Crystal record: Li4NiZn3 (P4/mmm)

Li4NiZn3 was built from Mg4NiZn3 (P4/mmm; itself a constructed crystal) by replacing Mg by Li.

Structure relaxed by r2SCAN in our DFT code. Also run on that structure: the hybrid HSE06 (our DFT code). Relaxed separately: PBEsol (our DFT code).

Computing times, on virtual CPUs of a shared Intel Xeon server
Method | k-points | One run
r2SCAN (our DFT code) | 11×11×3 | 72 s on 1 CPU
r2SCAN (GPAW) | 11×11×3 | not given
PBEsol (our DFT code) | 11×11×3 | 35 s on 1 CPU
r2SCAN+rVV10 (our DFT code) | 11×11×3 | 56 s on 1 CPU
HSE06 (our DFT code) | 9×9×3 | 2.3 min on 2 CPUs
One run is the wall time to compute the 8-atom cell from scratch, at fixed geometry with those k-points, plus any analysis of its bands, orbitals and charges, which differs between methods.

The properties listed below are for a state with no moment on Ni. HSE06 tends to make a metal's bands too wide and its moments too large, so a GGA is often nearer to measurement. The density of states is a broadened average over interpolated bands, and can be 20% or more from the value at the Fermi level itself.

The crystal is tetragonal (P4/mmm). Its primitive cell in JSON:
{"lattice_angstrom": [[2.984, 0.0, 0.0], [0.0, 2.984, 0.0], [0.0, 0.0, 12.0163]], "species": ["Li", "Li", "Li", "Li", "Ni", "Zn", "Zn", "Zn"], "fractional": [[0.0, 0.0, 0.1053], [0.0, 0.0, 0.8947], [0.0, 0.0, 0.3653], [0.0, 0.0, 0.6347], [0.5, 0.5, 0.0], [0.5, 0.5, 0.5], [0.5, 0.5, 0.2247], [0.5, 0.5, 0.7753]]}

At 0 K, PBEsol finds an imaginary vibration in a supercell of 256 atoms, which may only come from too few k-points.

Formation energy (eV/atom): r2SCAN gives −0.031, PBEsol gives −0.042
Volume per atom (Å³): r2SCAN gives 13.37, PBEsol gives 13.12
Bulk modulus (GPa): PBEsol gives 43
Density of states at E_F (states/eV per atom): r2SCAN gives 0.38, HSE06 gives 0.31, PBEsol gives 0.39
Highest phonon at Γ (cm⁻¹): PBEsol gives 467

It has no band gap in r2SCAN. It has none in HSE06 either. The machine-learned potential SevenNet-l3i5 has no result, as it relaxes the crystal to another structure.